Relaxed crystal structures

Ta4Ni25 (I-43m), relaxed in r2SCAN:
{"group": "I-43m", "cell": {"a": 8.706}, "sites": [["Ta", "8c", 0.1815, 0.1815, 0.1815], ["Ni", "2a", 0, 0, 0], ["Ni", "24g", 0.0931, 0.0931, 0.7188], ["Ni", "24g", 0.1362, 0.1362, 0.4574]]}

MgNi3In2 (P-3m1), relaxed in r2SCAN:
{"group": "P-3m1", "cell": {"a": 4.359, "c": 5.329}, "sites": [["Mg", "1a", 0, 0, 0], ["In", "2d", "1/3", "2/3", 0.3194], ["Ni", "1b", 0, 0, 0.5], ["Ni", "2d", "1/3", "2/3", 0.8223]]}

KNi9Ge4 (I4/mcm), relaxed in r2SCAN:
{"group": "I4/mcm", "cell": {"a": 7.903, "c": 11.76}, "sites": [["K", "4a", 0, 0, 0.25], ["Ni", "16k", 0.0684, 0.205, 0], ["Ni", "16l", 0.6214, 0.1214, 0.18], ["Ni", "4d", 0, 0.5, 0], ["Ge", "16l", 0.1744, 0.6744, 0.1223]]}

KNi4Ge3 (P4/mmm), relaxed in r2SCAN:
{"group": "P4/mmm", "cell": {"a": 3.608, "c": 10.638}, "sites": [["K", "1a", 0, 0, 0], ["Ge", "2h", 0.5, 0.5, 0.2158], ["Ni", "4i", 0, 0.5, 0.3565], ["Ge", "1b", 0, 0, 0.5]]}

CsNi10Ge6 (P4/mmm), relaxed in r2SCAN:
{"group": "P4/mmm", "cell": {"a": 5.043, "c": 12.09}, "sites": [["Cs", "1a", 0, 0, 0], ["Ge", "4i", 0, 0.5, 0.2323], ["Ni", "8r", 0.2496, 0.2496, 0.3571], ["Ge", "1b", 0, 0, 0.5], ["Ge", "1d", 0.5, 0.5, 0.5], ["Ni", "2e", 0, 0.5, 0.5]]}

KNi10Ge5 (P4/m), relaxed in r2SCAN:
{"group": "P4/m", "cell": {"a": 7.952, "c": 14.785}, "sites": [["K", "4j", 0.3753, 0.808, 0], ["Ge", "8l", 0.2993, 0.0991, 0.1609], ["Ge", "2h", 0.5, 0.5, 0.1591], ["Ni", "8l", 0.2003, 0.8997, 0.2639], ["Ni", "8l", 0.4002, 0.3004, 0.2633], ["Ni", "4i", 0, 0.5, 0.2641], ["Ge", "2g", 0, 0, 0.3786], ["Ge", "8l", 0.4002, 0.7998, 0.3787], ["Ni", "2h", 0.5, 0.5, 0.3846], ["Ni", "8l", 0.3, 0.1005, 0.3845], ["Ni", "4k", 0.2001, 0.9003, 0.5], ["Ni", "4k", 0.3999, 0.3001, 0.5], ["Ni", "2f", 0, 0.5, 0.5]]}

KNi10Si5 (P4/m), relaxed in r2SCAN:
{"group": "P4/m", "cell": {"a": 7.881, "c": 14.245}, "sites": [["K", "4j", 0.3804, 0.8073, 0], ["Si", "8l", 0.2974, 0.0991, 0.1653], ["Si", "2h", 0.5, 0.5, 0.1631], ["Ni", "8l", 0.2002, 0.9001, 0.2632], ["Ni", "8l", 0.3997, 0.3005, 0.2612], ["Ni", "4i", 0, 0.5, 0.2615], ["Si", "2g", 0, 0, 0.3783], ["Si", "8l", 0.4007, 0.7997, 0.3774], ["Ni", "2h", 0.5, 0.5, 0.3828], ["Ni", "8l", 0.301, 0.1007, 0.3832], ["Ni", "4k", 0.2003, 0.9, 0.5], ["Ni", "4k", 0.4001, 0.3005, 0.5], ["Ni", "2f", 0, 0.5, 0.5]]}

NaNi5Ge3 (P4/mmm), relaxed in r2SCAN:
{"group": "P4/mmm", "cell": {"a": 3.878, "c": 8.092}, "sites": [["Na", "1a", 0, 0, 0], ["Ge", "2h", 0.5, 0.5, 0.1568], ["Ni", "4i", 0, 0.5, 0.3177], ["Ge", "1b", 0, 0, 0.5], ["Ni", "1d", 0.5, 0.5, 0.5]]}

KNi5Ge3 (P4/mmm), relaxed in r2SCAN:
{"group": "P4/mmm", "cell": {"a": 4.012, "c": 8.305}, "sites": [["K", "1a", 0, 0, 0], ["Ge", "2h", 0.5, 0.5, 0.1852], ["Ni", "4i", 0, 0.5, 0.3349], ["Ge", "1b", 0, 0, 0.5], ["Ni", "1d", 0.5, 0.5, 0.5]]}

KNi5Ge3 (P4/mmm), relaxed in r2SCAN:
{"group": "P4/mmm", "cell": {"a": 3.614, "c": 10.892}, "sites": [["K", "1a", 0, 0, 0], ["Ge", "2h", 0.5, 0.5, 0.2082], ["Ni", "4i", 0, 0.5, 0.3439], ["Ge", "1b", 0, 0, 0.5], ["Ni", "1d", 0.5, 0.5, 0.5]]}

KNi10Ge5 (P4/mmm), relaxed in r2SCAN:
{"group": "P4/mmm", "cell": {"a": 3.579, "c": 17.666}, "sites": [["K", "1a", 0, 0, 0], ["Ge", "2h", 0.5, 0.5, 0.1303], ["Ni", "4i", 0, 0.5, 0.2153], ["Ge", "2g", 0, 0, 0.3097], ["Ni", "2h", 0.5, 0.5, 0.3163], ["Ni", "4i", 0, 0.5, 0.4128], ["Ge", "1b", 0, 0, 0.5]]}

KNi10Ge5 (P4/m), relaxed in r2SCAN:
{"group": "P4/m", "cell": {"a": 8.928, "c": 10.889}, "sites": [["K", "4j", 0.4035, 0.7984, 0], ["Ge", "8l", 0.2907, 0.0957, 0.1272], ["Ge", "2h", 0.5, 0.5, 0.1367], ["Ni", "8l", 0.1994, 0.8991, 0.2471], ["Ni", "8l", 0.3955, 0.2968, 0.2448], ["Ni", "4i", 0, 0.5, 0.2409], ["Ge", "2g", 0, 0, 0.3665], ["Ge", "8l", 0.4032, 0.801, 0.3636], ["Ni", "2h", 0.5, 0.5, 0.3738], ["Ni", "8l", 0.3015, 0.0978, 0.3757], ["Ni", "4k", 0.2007, 0.8969, 0.5], ["Ni", "4k", 0.397, 0.3018, 0.5], ["Ni", "2f", 0, 0.5, 0.5]]}
